Relaxed structures from a DFT study of W on Hf's site in HfZrO4 (P21)

They can include metastable forms and reference structures, such as a clean host or a free molecule. Learned potentials proposed many of the starting structures, and made any amorphous part.

A periodic cell (Hf15O64WZr16, charge -4), relaxed in r2SCAN:
96
Lattice="-0.0046 0 10.5321 10.0993 0 5.2652 -0.0023 10.1551 5.266" pbc="T T T"
Zr 1.139 2.626 2.407
O 2.83 3.337 3.379
O 5.217 1.287 3.858
O 0.217 1.379 3.88
O 0.187 6.385 3.878
O 0.154 3.888 4.072
O 2.808 0.726 4.488
O 7.859 0.768 4.542
O 2.898 5.744 4.575
Hf 3.858 2.517 5.04
Hf 1.154 0.046 5.414
Hf 6.193 0.018 5.407
Hf 1.198 5.104 5.453
O 2.116 7.936 5.792
O 2.172 3.233 5.936
O 7.238 3.28 5.951
W 1.432 9.914 6.095
O 4.819 1.262 6.442
O 9.939 1.358 6.424
O 4.842 6.313 6.474
O 4.861 3.781 6.703
O 7.223 0.732 7.142
O 2.124 0.704 7.184
O 2.128 5.617 7.244
O 7.183 5.786 7.196
Zr 6.226 2.503 7.74
Zr 1.155 2.579 7.724
Zr 6.195 7.63 7.742
Zr 1.218 7.679 7.658
Zr 3.639 10.021 7.925
Zr 9.067 0.047 7.999
Zr 3.823 0.005 8.091
Zr 3.856 5.022 8.125
Zr 8.897 5.138 8.084
O 2.882 3.149 8.642
O 7.915 3.287 8.597
O 2.971 8.135 8.608
O 7.924 8.304 8.595
O 0.016 1.443 8.968
O 5.212 1.249 9.088
O 5.244 6.314 9.139
O 0.145 6.424 9.162
O 0.185 3.9 9.332
O 5.249 8.871 9.309
O 5.189 3.768 9.401
O 0.149 8.951 9.373
O 7.91 0.791 9.785
O 7.881 5.809 9.84
O 2.877 0.59 9.863
O 2.853 5.817 9.86
Hf 8.947 7.66 10.327
Hf 8.926 2.579 10.35
Hf 3.886 7.615 10.376
Hf 3.703 2.38 10.482
Hf 6.272 0.005 10.656
Hf 6.2 5.031 10.708
Hf 1.134 5.197 10.708
O 7.252 3.285 11.232
O 2.179 3.515 11.207
O 7.22 8.345 11.199
O 2.191 8.384 11.21
O 5.002 1.251 11.654
O 9.898 1.299 11.674
O 4.848 6.326 11.725
O 9.885 6.35 11.734
O 9.89 3.832 11.932
O 4.861 8.887 11.92
O 9.789 8.861 11.869
O 4.865 3.77 12.011
O 2.539 1.341 12.214
O 7.258 0.695 12.434
O 7.198 5.796 12.457
O 2.124 5.871 12.483
Zr 6.221 2.49 13.019
Zr 6.252 7.645 12.976
Zr 1.159 7.715 13.042
Zr 8.958 0.03 13.35
Zr 3.828 5.083 13.317
Zr 8.918 5.134 13.338
O 2.953 8.269 13.82
O 7.896 3.321 13.871
O 7.938 8.336 13.861
O 5.236 6.344 14.38
O 5.208 3.816 14.626
O 0.18 8.925 14.568
O 5.286 8.888 14.559
O 7.874 5.842 15.113
Hf 8.942 2.552 15.592
Hf 3.921 7.587 15.592
Hf 8.914 7.663 15.616
Hf 6.213 5.052 15.977
O 7.239 8.354 16.502
O 9.855 6.431 17.046
O 4.858 8.838 17.142
O 9.866 3.896 17.176
O 9.906 8.936 17.185

A periodic cell (Hf31O128WZr32, charge +2), relaxed in r2SCAN:
192
Lattice="10.1016 -10.1551 -0.0009 -10.1016 -10.1551 0.0009 -10.097 0 -10.5312" pbc="T T T"
Hf -13.983 -15.225 -10.359
Hf -8.926 -15.244 -10.36
Hf -13.993 -10.156 -10.355
Hf -8.932 -10.155 -10.356
Hf -3.881 -10.141 -10.362
Hf -13.967 -5.063 -10.356
Hf -8.931 -5.067 -10.357
W -19.046 -10.139 -10.343
O -7.946 -1.662 -9.891
O -7.898 -17.054 -9.814
O -7.901 -11.957 -9.829
O -12.959 -11.947 -9.833
O -2.837 -11.934 -9.813
O -12.957 -6.875 -9.823
O -7.898 -6.854 -9.823
O -2.853 -6.866 -9.83
O -10.213 -19.098 -9.433
O -10.3 -13.982 -9.332
O -5.244 -13.954 -9.328
O -15.408 -8.891 -9.327
O -10.312 -8.882 -9.33
O -5.241 -8.877 -9.331
O -10.293 -3.78 -9.317
O -5.248 -3.8 -9.335
O -10.294 -16.55 -9.121
O -5.234 -16.495 -9.134
O -15.354 -11.429 -9.134
O -10.287 -11.43 -9.116
O -5.225 -11.415 -9.129
O -0.14 -11.377 -9.122
O -10.284 -6.331 -9.125
O -5.235 -6.338 -9.127
O -8.03 -19.709 -8.653
O -12.999 -14.523 -8.607
O -7.951 -14.542 -8.608
O -2.888 -14.517 -8.609
O -13.023 -9.455 -8.602
O -7.949 -9.442 -8.607
O -2.861 -9.417 -8.626
O -7.926 -4.31 -8.63
Zr -13.967 -12.689 -8.065
Zr -8.92 -12.693 -8.063
Zr -3.879 -12.686 -8.059
Zr -13.962 -7.61 -8.053
Zr -8.927 -7.609 -8.061
Zr -3.879 -7.597 -8.059
Zr -8.91 -17.756 -8.043
Zr -8.931 -2.528 -8.025
Zr -11.292 -15.23 -7.733
Zr -6.236 -15.216 -7.731
Zr -16.32 -10.162 -7.713
Zr -1.221 -10.172 -7.697
Zr -11.292 -10.148 -7.726
Zr -6.244 -10.147 -7.735
Zr -11.289 -5.073 -7.723
Zr -6.237 -5.066 -7.732
O -7.205 -17.078 -7.2
O -12.265 -11.988 -7.18
O -7.208 -11.994 -7.192
O -2.153 -11.99 -7.184
O -12.264 -6.91 -7.18
O -7.221 -6.901 -7.182
O -2.166 -6.908 -7.18
O -7.208 -1.838 -7.206
O -9.924 -13.967 -6.672
O -4.867 -13.965 -6.669
O -14.974 -8.886 -6.664
O -9.924 -8.886 -6.656
O -4.871 -8.887 -6.675
O 0.153 -8.888 -6.705
O -9.92 -3.805 -6.663
O -4.873 -3.804 -6.669
O -9.9 -16.508 -6.471
O -4.864 -16.502 -6.467
O -14.97 -11.416 -6.468
O -4.854 -11.424 -6.466
O -9.909 -6.343 -6.459
O -4.859 -6.339 -6.461
O -9.912 -11.422 -6.443
O 0.19 -11.427 -6.447
O -7.255 -14.5 -5.972
O -2.201 -14.494 -5.959
O -12.306 -9.413 -5.96
O -7.257 -9.415 -5.956
O -2.207 -9.418 -5.954
O 2.821 -9.406 -6.008
O -7.259 -4.332 -5.967
O -2.203 -4.342 -5.966
Hf -6.225 -17.775 -5.431
Hf -11.276 -12.702 -5.43
Hf -6.223 -12.706 -5.448
Hf -1.176 -12.7 -5.415
Hf -11.275 -7.617 -5.427
Hf -6.224 -7.614 -5.441
Hf -1.182 -7.611 -5.432
Hf -6.224 -2.547 -5.426
Hf -8.935 -15.239 -5.104
Hf -3.879 -15.239 -5.095
Hf -13.979 -10.158 -5.093
Hf -8.931 -10.157 -5.085
Hf -3.881 -10.154 -5.098
Hf 1.168 -10.158 -5.088
Hf -8.928 -5.08 -5.089
Hf -3.877 -5.081 -5.09
O -2.854 -17.036 -4.561
O -2.853 -11.955 -4.563
O 2.203 -11.95 -4.567
O -7.883 -11.947 -4.566
O -2.858 -6.885 -4.554
O 2.196 -6.882 -4.573
O -2.838 -1.791 -4.553
O -7.895 -6.878 -4.548
O -5.246 -13.963 -4.065
O -0.193 -13.961 -4.059
O -5.248 -8.888 -4.077
O -0.202 -8.884 -4.075
O 4.853 -8.887 -4.069
O -5.242 -3.805 -4.06
O -0.189 -3.808 -4.072
O -10.296 -8.881 -4.037
O -5.24 -16.501 -3.863
O -0.183 -16.498 -3.861
O -5.226 -11.43 -3.87
O -0.183 -11.424 -3.852
O 4.875 -11.426 -3.858
O -0.186 -6.346 -3.865
O -10.255 -11.427 -3.81
O -5.234 -6.353 -3.849
O -7.94 -14.533 -3.355
O 2.16 -9.447 -3.352
O -2.895 -19.603 -3.338
O -2.896 -14.531 -3.34
O 2.158 -14.53 -3.337
O -2.914 -9.459 -3.328
O -7.935 -9.443 -3.313
O -2.888 -4.363 -3.34
Zr -3.88 -17.76 -2.8
Zr -8.883 -12.721 -2.815
Zr -3.852 -12.698 -2.795
Zr 1.183 -12.684 -2.789
Zr -8.908 -7.596 -2.803
Zr -3.871 -7.621 -2.789
Zr 1.18 -7.611 -2.798
Zr -3.858 -2.528 -2.793
Zr -6.23 -15.229 -2.465
Zr -1.181 -15.222 -2.468
Zr -6.219 -10.189 -2.534
Zr 3.863 -10.151 -2.462
Zr -11.304 -10.138 -2.467
Zr -1.189 -10.15 -2.463
Zr -6.234 -5.068 -2.466
Zr -1.179 -5.062 -2.471
O -2.151 -17.079 -1.926
O -7.194 -11.999 -1.936
O -2.158 -11.992 -1.916
O 2.896 -11.992 -1.92
O -7.208 -6.937 -1.889
O -2.167 -6.897 -1.92
O 2.885 -6.902 -1.92
O -2.113 -1.826 -1.914
O -4.882 -13.952 -1.395
O 0.184 -13.968 -1.397
O -4.988 -8.887 -1.392
O 0.164 -8.879 -1.403
O 5.229 -8.882 -1.403
O -4.869 -3.805 -1.401
O 0.173 -3.764 -1.402
O -9.859 -8.929 -1.344
O -4.859 -16.494 -1.2
O 0.19 -16.514 -1.202
O -4.864 -11.42 -1.202
O 0.187 -11.421 -1.19
O 5.26 -11.422 -1.198
O -4.843 -6.335 -1.193
O 0.19 -6.325 -1.201
O -9.852 -11.348 -1.072
O -2.206 -14.497 -0.703
O 2.852 -14.509 -0.69
O -2.244 -9.393 -0.71
O 2.839 -9.411 -0.7
O 7.905 -9.402 -0.706
O -2.199 -4.322 -0.693
O 2.829 -4.308 -0.71
O -7.439 -9.506 -0.618
Hf -1.207 -17.754 -0.187
Hf -6.218 -12.694 -0.178
Hf -1.177 -12.698 -0.161
Hf 3.874 -12.69 -0.169
Hf -1.18 -7.607 -0.17
Hf 3.866 -7.614 -0.168
Hf -6.189 -7.545 -0.138
Hf -1.193 -2.545 -0.146

A periodic cell (Hf31O128WZr32, atomic moments summing to 1.9 μB), relaxed in r2SCAN:
192
Lattice="10.1016 -10.1551 -0.0009 -10.1016 -10.1551 0.0009 -10.097 0 -10.5312" pbc="T T T"
Hf -13.973 -15.228 -10.36
Hf -8.922 -15.223 -10.362
Hf -13.974 -10.15 -10.36
Hf -8.925 -10.149 -10.362
Hf -3.873 -10.149 -10.361
Hf -13.977 -5.077 -10.362
Hf -8.928 -5.069 -10.362
W -19.051 -10.174 -10.323
O -7.884 -16.997 -9.825
O -12.944 -11.951 -9.831
O -2.847 -11.951 -9.836
O -7.896 -11.948 -9.833
O -12.944 -6.874 -9.829
O -7.895 -6.864 -9.828
O -2.842 -6.875 -9.832
O -7.897 -1.716 -9.833
O -10.295 -13.958 -9.332
O -5.243 -13.956 -9.335
O -15.339 -8.88 -9.33
O -10.294 -8.875 -9.331
O -5.244 -8.876 -9.333
O -0.188 -8.905 -9.327
O -10.294 -3.793 -9.331
O -5.242 -3.798 -9.335
O -0.186 -11.414 -9.158
O -10.282 -16.507 -9.13
O -5.225 -16.498 -9.123
O -15.329 -11.419 -9.127
O -10.28 -11.417 -9.129
O -5.229 -11.417 -9.129
O -10.278 -6.336 -9.126
O -5.229 -6.338 -9.127
O -7.934 -19.581 -8.635
O -12.992 -14.525 -8.606
O -7.942 -14.514 -8.607
O -2.892 -14.525 -8.609
O -12.99 -9.447 -8.607
O -7.942 -9.443 -8.609
O -2.89 -9.443 -8.608
O -7.934 -4.338 -8.619
Zr -8.906 -17.763 -8.077
Zr -13.964 -12.683 -8.064
Zr -8.915 -12.679 -8.063
Zr -3.865 -12.683 -8.068
Zr -13.965 -7.604 -8.061
Zr -8.915 -7.603 -8.062
Zr -3.866 -7.602 -8.065
Zr -8.922 -2.52 -8.06
Zr -11.281 -15.223 -7.732
Zr -6.233 -15.222 -7.735
Zr -16.334 -10.143 -7.742
Zr -11.282 -10.142 -7.731
Zr -6.232 -10.142 -7.733
Zr -1.186 -10.141 -7.726
Zr -11.284 -5.064 -7.731
Zr -6.232 -5.06 -7.735
O -7.204 -17.06 -7.187
O -12.256 -11.983 -7.188
O -7.205 -11.982 -7.189
O -2.147 -11.988 -7.197
O -12.254 -6.905 -7.186
O -7.208 -6.899 -7.188
O -2.155 -6.908 -7.189
O -7.208 -1.83 -7.196
O -9.918 -13.956 -6.67
O -4.867 -13.957 -6.672
O -14.97 -8.88 -6.67
O -9.918 -8.877 -6.663
O -4.868 -8.878 -6.669
O 0.182 -8.878 -6.671
O -9.916 -3.797 -6.672
O -4.868 -3.802 -6.671
O -9.903 -16.493 -6.466
O -4.852 -16.494 -6.462
O -14.956 -11.416 -6.466
O -9.904 -11.416 -6.465
O -4.851 -11.416 -6.466
O 0.2 -11.415 -6.475
O -9.903 -6.337 -6.462
O -4.854 -6.337 -6.465
O -7.251 -14.488 -5.966
O -2.199 -14.488 -5.964
O -12.3 -9.41 -5.963
O -7.253 -9.409 -5.968
O -2.202 -9.412 -5.966
O 2.845 -9.408 -5.98
O -7.251 -4.332 -5.968
O -2.2 -4.335 -5.967
Hf -6.221 -17.766 -5.437
Hf -11.272 -12.689 -5.435
Hf -6.221 -12.688 -5.436
Hf -1.172 -12.69 -5.436
Hf -11.272 -7.61 -5.431
Hf -6.223 -7.611 -5.434
Hf -1.17 -7.609 -5.437
Hf -6.221 -2.533 -5.437
Hf -8.927 -15.229 -5.096
Hf -3.877 -15.228 -5.094
Hf -13.976 -10.151 -5.094
Hf -8.93 -10.148 -5.093
Hf -3.882 -10.149 -5.092
Hf 1.175 -10.146 -5.099
Hf -8.924 -5.074 -5.092
Hf -3.875 -5.075 -5.094
O -2.846 -17.027 -4.563
O -2.847 -11.951 -4.568
O -7.898 -11.948 -4.566
O 2.203 -11.948 -4.572
O -7.896 -6.872 -4.56
O -2.849 -6.875 -4.564
O 2.203 -6.874 -4.566
O -2.85 -1.799 -4.568
O -5.245 -13.955 -4.066
O -0.193 -13.955 -4.069
O -10.3 -8.875 -4.052
O -5.249 -8.876 -4.065
O -0.195 -8.877 -4.067
O 4.858 -8.879 -4.069
O -5.244 -3.799 -4.068
O -0.195 -3.8 -4.067
O -5.23 -16.496 -3.859
O -0.176 -16.496 -3.858
O -10.285 -11.417 -3.862
O -5.231 -11.418 -3.863
O -0.18 -11.416 -3.868
O 4.871 -11.418 -3.863
O -5.231 -6.34 -3.859
O -0.181 -6.341 -3.862
O -2.89 -19.604 -3.341
O -7.944 -14.529 -3.343
O -2.893 -14.524 -3.341
O 2.16 -14.52 -3.343
O -7.949 -9.446 -3.347
O -2.897 -9.447 -3.34
O 2.159 -9.443 -3.349
O -2.893 -4.366 -3.343
Zr -3.863 -17.763 -2.797
Zr -8.916 -12.681 -2.799
Zr -3.868 -12.68 -2.799
Zr 1.185 -12.68 -2.802
Zr -8.914 -7.61 -2.787
Zr -3.874 -7.609 -2.793
Zr 1.184 -7.602 -2.799
Zr -3.865 -2.526 -2.799
Zr -6.234 -15.217 -2.465
Zr -1.182 -15.223 -2.466
Zr -6.254 -10.15 -2.454
Zr -11.274 -10.141 -2.453
Zr -1.184 -10.142 -2.469
Zr 3.868 -10.142 -2.469
Zr -6.232 -5.066 -2.465
Zr -1.186 -5.066 -2.468
O -2.149 -17.069 -1.921
O -7.192 -12.008 -1.93
O -2.156 -11.984 -1.925
O 2.895 -11.982 -1.927
O -7.21 -6.906 -1.92
O -2.16 -6.907 -1.922
O 2.893 -6.903 -1.921
O -2.145 -1.827 -1.925
O -4.871 -13.954 -1.399
O 0.182 -13.956 -1.407
O -9.898 -8.892 -1.368
O -4.888 -8.887 -1.399
O 0.181 -8.878 -1.405
O 5.231 -8.879 -1.404
O -4.868 -3.804 -1.405
O 0.176 -3.8 -1.405
O -4.854 -16.494 -1.198
O 0.197 -16.496 -1.196
O -9.877 -11.411 -1.204
O -4.852 -11.423 -1.193
O 0.196 -11.415 -1.201
O 5.249 -11.416 -1.202
O -4.862 -6.347 -1.193
O 0.194 -6.337 -1.199
O -2.201 -14.49 -0.7
O 2.847 -14.481 -0.704
O -7.284 -9.431 -0.7
O -2.205 -9.409 -0.702
O 2.847 -9.408 -0.702
O 7.899 -9.409 -0.701
O -2.203 -4.334 -0.7
O 2.844 -4.323 -0.696
Hf -1.166 -17.773 -0.169
Hf -6.222 -12.682 -0.171
Hf -1.173 -12.69 -0.172
Hf 3.878 -12.687 -0.172
Hf -6.242 -7.627 -0.162
Hf -1.174 -7.61 -0.171
Hf 3.877 -7.608 -0.17
Hf -1.171 -2.529 -0.176

A periodic cell (Hf31O128WZr32, charge -2, atomic moments summing to 1.9 μB), relaxed in r2SCAN:
192
Lattice="10.1016 -10.1551 -0.0009 -10.1016 -10.1551 0.0009 -10.097 0 -10.5312" pbc="T T T"
Hf -13.95 -15.259 -10.362
Hf -8.938 -15.168 -10.365
Hf -13.971 -10.152 -10.369
Hf -3.86 -10.161 -10.353
Hf -8.916 -10.137 -10.362
Hf -13.98 -5.094 -10.354
Hf -8.9 -5.056 -10.341
O -7.953 -2.161 -9.976
O -2.881 -11.98 -9.853
W -18.878 -10.398 -9.91
O -7.9 -6.907 -9.851
O -7.889 -16.889 -9.837
O -12.946 -11.95 -9.821
O -7.894 -11.943 -9.833
O -12.941 -6.877 -9.828
O -2.831 -6.887 -9.836
O -5.249 -13.965 -9.337
O -10.303 -13.916 -9.316
O -15.276 -8.89 -9.341
O -10.285 -8.87 -9.34
O -5.233 -8.887 -9.333
O -0.138 -8.861 -9.325
O -10.301 -3.817 -9.326
O -5.219 -3.83 -9.332
O -0.317 -11.471 -9.163
O -15.357 -11.444 -9.158
O -10.304 -16.45 -9.144
O -5.225 -16.513 -9.09
O -10.272 -11.397 -9.129
O -5.236 -11.424 -9.117
O -5.216 -6.358 -9.121
O -10.275 -6.342 -9.132
O -7.749 -19.247 -8.666
O -12.988 -14.524 -8.601
O -7.945 -14.478 -8.594
O -2.892 -14.531 -8.601
O -12.97 -9.456 -8.612
O -7.935 -9.45 -8.605
O -2.868 -9.451 -8.607
O -7.94 -4.466 -8.579
Zr -8.93 -17.666 -8.086
Zr -13.972 -12.679 -8.06
Zr -8.912 -12.657 -8.053
Zr -3.847 -12.682 -8.067
Zr -13.966 -7.621 -8.054
Zr -8.903 -7.592 -8.072
Zr -3.838 -7.617 -8.071
Zr -8.884 -2.492 -8.11
Zr -16.405 -10.198 -7.758
Zr -11.282 -15.192 -7.719
Zr -6.232 -15.211 -7.729
Zr -11.278 -10.138 -7.733
Zr -6.218 -10.135 -7.728
Zr -1.116 -10.123 -7.736
Zr -6.22 -5.079 -7.724
Zr -11.261 -5.045 -7.736
O -7.226 -16.997 -7.151
O -12.247 -11.993 -7.189
O -7.204 -11.964 -7.177
O -2.157 -11.974 -7.184
O -12.246 -6.901 -7.197
O -7.179 -6.933 -7.197
O -2.146 -6.891 -7.186
O -7.133 -1.906 -7.19
O -4.868 -13.95 -6.669
O -9.913 -13.931 -6.655
O -14.987 -8.883 -6.679
O -9.912 -8.87 -6.696
O -4.854 -8.878 -6.667
O 0.222 -8.836 -6.668
O -4.845 -3.809 -6.658
O -9.916 -3.78 -6.65
O -9.916 -16.452 -6.45
O -4.848 -16.493 -6.455
O -14.928 -11.42 -6.465
O -9.904 -11.402 -6.457
O -4.847 -11.41 -6.461
O -9.89 -6.328 -6.473
O -4.84 -6.346 -6.451
O 0.186 -11.386 -6.45
O -7.248 -14.461 -5.952
O -2.2 -14.481 -5.968
O -12.307 -9.401 -5.977
O -7.238 -9.408 -5.958
O -2.185 -9.392 -5.968
O 2.848 -9.437 -5.978
O -7.223 -4.357 -5.943
O -2.191 -4.325 -5.949
Hf -6.22 -17.77 -5.453
Hf -11.265 -12.675 -5.42
Hf -6.217 -12.67 -5.421
Hf -1.162 -12.682 -5.446
Hf -11.267 -7.599 -5.45
Hf -6.216 -7.609 -5.425
Hf -1.167 -7.596 -5.433
Hf -6.201 -2.543 -5.428
Hf -8.916 -15.206 -5.078
Hf -3.87 -15.224 -5.099
Hf -13.978 -10.141 -5.1
Hf -8.917 -10.143 -5.098
Hf -3.87 -10.138 -5.095
Hf 1.172 -10.138 -5.097
Hf -8.925 -5.054 -5.102
Hf -3.868 -5.075 -5.084
O -2.84 -17.022 -4.571
O 2.209 -11.951 -4.576
O -7.9 -11.945 -4.557
O -2.837 -11.934 -4.564
O -7.892 -6.859 -4.581
O -2.844 -6.872 -4.555
O 2.209 -6.867 -4.561
O -2.843 -1.79 -4.559
O -5.239 -13.952 -4.07
O -0.189 -13.939 -4.058
O -10.281 -8.874 -4.132
O -5.242 -8.872 -4.061
O -0.193 -8.866 -4.064
O 4.853 -8.88 -4.074
O -5.236 -3.808 -4.052
O -0.188 -3.783 -4.049
O -5.217 -16.504 -3.867
O -0.189 -16.478 -3.874
O -10.274 -11.406 -3.85
O -5.228 -11.402 -3.864
O -0.171 -11.406 -3.855
O 4.88 -11.419 -3.861
O -0.176 -6.328 -3.855
O -5.222 -6.34 -3.844
O -2.884 -14.508 -3.351
O -2.881 -19.59 -3.348
O -7.947 -14.521 -3.323
O 2.158 -14.528 -3.331
O -7.957 -9.449 -3.33
O -2.89 -9.438 -3.339
O 2.157 -9.444 -3.342
O -2.884 -4.364 -3.339
Zr -3.847 -17.763 -2.796
Zr -3.865 -12.665 -2.812
Zr 1.194 -12.671 -2.802
Zr -8.917 -12.642 -2.751
Zr -8.936 -7.593 -2.805
Zr -3.882 -7.611 -2.772
Zr 1.188 -7.593 -2.797
Zr -3.858 -2.529 -2.788
Zr -6.23 -15.237 -2.482
Zr -1.182 -15.204 -2.462
Zr -11.255 -10.129 -2.453
Zr -1.179 -10.13 -2.467
Zr 3.876 -10.137 -2.474
Zr -1.176 -5.057 -2.452
Zr -6.275 -10.15 -2.417
Zr -6.238 -5.091 -2.442
O -7.145 -12.043 -1.96
O -2.178 -17.008 -1.911
O -2.149 -11.972 -1.925
O 2.9 -11.972 -1.925
O -7.21 -6.947 -1.91
O -2.157 -6.905 -1.921
O 2.916 -6.942 -1.941
O -2.146 -1.836 -1.92
O -10.075 -8.738 -1.56
O -4.841 -13.977 -1.419
O 0.174 -13.917 -1.403
O -4.882 -8.894 -1.401
O 0.187 -8.867 -1.405
O 5.235 -8.886 -1.41
O -4.869 -3.814 -1.402
O 0.193 -3.788 -1.392
O -4.848 -16.508 -1.2
O 0.205 -16.439 -1.2
O -4.817 -11.429 -1.215
O 0.202 -11.396 -1.198
O 5.249 -11.419 -1.201
O -4.887 -6.366 -1.16
O 0.208 -6.326 -1.195
O -9.873 -11.363 -1.146
O -2.195 -14.466 -0.69
O 2.837 -14.452 -0.712
O -2.198 -9.403 -0.701
O 2.861 -9.419 -0.7
O 7.88 -9.405 -0.696
O -2.205 -4.352 -0.7
O 2.909 -4.438 -0.706
O -7.244 -9.508 -0.623
Hf -1.128 -17.791 -0.187
Hf -6.168 -12.751 -0.207
Hf -1.174 -12.665 -0.17
Hf 3.885 -12.685 -0.168
Hf -1.166 -7.596 -0.167
Hf 3.89 -7.615 -0.172
Hf -1.156 -2.516 -0.182
Hf -6.306 -7.689 -0.113

A periodic cell (Hf31O128WZr32, charge -4), relaxed in r2SCAN:
192
Lattice="10.1016 -10.1551 -0.0009 -10.1016 -10.1551 0.0009 -10.097 0 -10.5312" pbc="T T T"
Hf -13.977 -15.238 -10.365
Hf -8.939 -15.153 -10.37
Hf -13.99 -10.154 -10.362
Hf -3.857 -10.158 -10.364
Hf -8.924 -10.127 -10.373
Hf -13.946 -5.068 -10.352
Hf -8.915 -5.045 -10.333
W -18.464 -10.592 -10.164
O -8.159 -2.488 -10.047
O -7.939 -6.951 -9.875
O -7.858 -16.819 -9.804
O -2.817 -11.967 -9.846
O -12.904 -11.941 -9.816
O -7.883 -11.919 -9.842
O -12.945 -6.869 -9.838
O -2.86 -6.895 -9.85
O -15.33 -8.882 -9.367
O -10.297 -8.863 -9.353
O -5.253 -8.886 -9.372
O -5.239 -13.951 -9.344
O -10.296 -13.891 -9.323
O -10.375 -3.812 -9.282
O -5.257 -3.834 -9.284
O -10.287 -16.401 -9.159
O -0.123 -11.389 -9.228
O -0.346 -8.753 -9.205
O -5.217 -16.488 -9.096
O -15.227 -11.481 -9.128
O -10.261 -11.38 -9.141
O -5.22 -11.425 -9.135
O -5.237 -6.358 -9.132
O -10.293 -6.336 -9.138
O -7.887 -19.304 -8.751
O -12.991 -14.536 -8.611
O -2.913 -14.542 -8.583
O -7.933 -14.433 -8.599
O -7.95 -9.452 -8.609
O -2.928 -9.494 -8.593
O -12.976 -9.439 -8.625
O -8.018 -4.572 -8.512
Zr -8.955 -17.707 -8.133
Zr -3.838 -12.677 -8.072
Zr -8.91 -12.638 -8.063
Zr -8.909 -7.582 -8.084
Zr -3.853 -7.621 -8.087
Zr -8.912 -2.554 -8.095
Zr -13.951 -12.698 -8.033
Zr -13.992 -7.638 -8.044
Zr -16.549 -10.343 -7.936
Zr -6.225 -10.135 -7.757
Zr -1.115 -10.108 -7.79
Zr -11.279 -15.193 -7.727
Zr -6.249 -15.2 -7.723
Zr -11.276 -10.125 -7.75
Zr -11.28 -5.059 -7.721
Zr -6.229 -5.084 -7.709
O -7.239 -16.994 -7.169
O -12.229 -11.979 -7.19
O -7.194 -11.961 -7.183
O -2.12 -12.006 -7.216
O -7.181 -6.961 -7.213
O -12.259 -6.917 -7.197
O -2.169 -6.881 -7.196
O -7.104 -2.091 -7.245
O -9.907 -13.933 -6.669
O -4.874 -13.937 -6.662
O -14.946 -8.87 -6.655
O -9.912 -8.87 -6.707
O -4.883 -8.884 -6.727
O 0.215 -8.856 -6.651
O -9.921 -3.802 -6.617
O -4.832 -3.832 -6.634
O -9.944 -16.468 -6.469
O -4.866 -16.482 -6.463
O -14.941 -11.448 -6.46
O -9.891 -11.397 -6.482
O -4.829 -11.405 -6.485
O 0.204 -11.394 -6.486
O -4.84 -6.351 -6.459
O -9.905 -6.339 -6.461
O 2.835 -9.476 -6.055
O -2.212 -14.481 -5.962
O -12.295 -9.416 -5.979
O -7.23 -9.428 -5.953
O -2.198 -9.389 -5.99
O -2.193 -4.317 -5.959
O -7.247 -14.47 -5.941
O -7.204 -4.421 -5.904
Hf -6.23 -17.814 -5.51
Hf -11.258 -12.67 -5.435
Hf -1.169 -12.677 -5.448
Hf -6.204 -12.638 -5.414
Hf -11.267 -7.618 -5.443
Hf -6.21 -7.612 -5.436
Hf -1.186 -7.611 -5.444
Hf -6.19 -2.557 -5.43
Hf -8.915 -15.253 -5.108
Hf -3.89 -15.22 -5.089
Hf -8.902 -10.157 -5.097
Hf -14.009 -10.134 -5.139
Hf -3.889 -10.131 -5.098
Hf 1.17 -10.127 -5.126
Hf -8.928 -5.083 -5.08
Hf -3.863 -5.08 -5.082
O -2.839 -17.013 -4.578
O -7.934 -11.988 -4.585
O 2.208 -11.961 -4.612
O -2.85 -11.944 -4.57
O -7.901 -6.904 -4.568
O -2.837 -6.853 -4.551
O 2.174 -6.944 -4.612
O -2.843 -1.794 -4.57
O -5.128 -8.78 -4.173
O -5.252 -13.936 -4.063
O -0.199 -13.95 -4.059
O -10.263 -8.886 -4.139
O -0.208 -8.876 -4.067
O 4.834 -8.882 -4.082
O -0.19 -3.806 -4.067
O -5.219 -3.786 -4.046
O -5.232 -16.487 -3.871
O -10.302 -11.424 -3.907
O -5.261 -11.363 -3.877
O -0.176 -11.413 -3.881
O 4.884 -11.408 -3.863
O -0.185 -6.346 -3.865
O -0.172 -16.501 -3.843
O -5.229 -6.306 -3.843
O -2.883 -19.578 -3.372
O 2.153 -9.465 -3.366
O -8.004 -14.67 -3.324
O -2.904 -14.504 -3.344
O 2.162 -14.501 -3.342
O -7.965 -9.522 -3.297
O -2.879 -9.447 -3.341
O -2.874 -4.346 -3.341
Zr -3.869 -17.751 -2.81
Zr -8.939 -12.728 -2.82
Zr 1.192 -12.668 -2.822
Zr -3.923 -12.63 -2.812
Zr -3.929 -7.655 -2.786
Zr -8.897 -7.623 -2.758
Zr 1.192 -7.598 -2.816
Zr -3.835 -2.507 -2.799
Zr -6.233 -15.205 -2.459
Zr -1.199 -15.211 -2.466
Zr -11.258 -10.135 -2.489
Zr -1.182 -10.137 -2.477
Zr 3.873 -10.128 -2.484
Zr -1.191 -5.089 -2.453
Zr -6.223 -5.035 -2.457
O -7.051 -12.441 -2.091
Zr -6.511 -10.321 -2.072
O 2.929 -6.983 -1.982
O -2.202 -16.999 -1.925
O -2.165 -11.973 -1.936
O 2.904 -11.972 -1.946
O -2.168 -6.916 -1.933
O -7.207 -6.821 -1.919
O -2.117 -1.83 -1.914
O -10.114 -8.75 -1.561
O -4.819 -13.97 -1.369
O 0.18 -13.923 -1.421
O -4.963 -8.911 -1.394
O 0.183 -8.873 -1.417
O 5.231 -8.878 -1.427
O -4.848 -3.786 -1.401
O 0.185 -3.825 -1.389
O -9.777 -11.419 -1.286
O -4.85 -16.503 -1.212
O 0.209 -16.451 -1.189
O -4.832 -11.447 -1.198
O 0.204 -11.399 -1.212
O 5.26 -11.411 -1.212
O -4.849 -6.326 -1.186
O 0.203 -6.337 -1.196
O -2.183 -14.483 -0.679
O 2.847 -14.42 -0.712
O -2.216 -9.401 -0.713
O 2.856 -9.427 -0.714
O 7.873 -9.416 -0.711
O -7.466 -9.109 -0.656
O -2.19 -4.339 -0.699
O 2.954 -4.592 -0.644
Hf -1.149 -17.792 -0.184
Hf -6.244 -12.749 -0.16
Hf -1.18 -12.667 -0.187
Hf 3.891 -12.672 -0.176
Hf -1.181 -7.597 -0.179
Hf 3.871 -7.599 -0.194
Hf -1.073 -2.476 -0.184
Hf -6.246 -7.539 -0.119
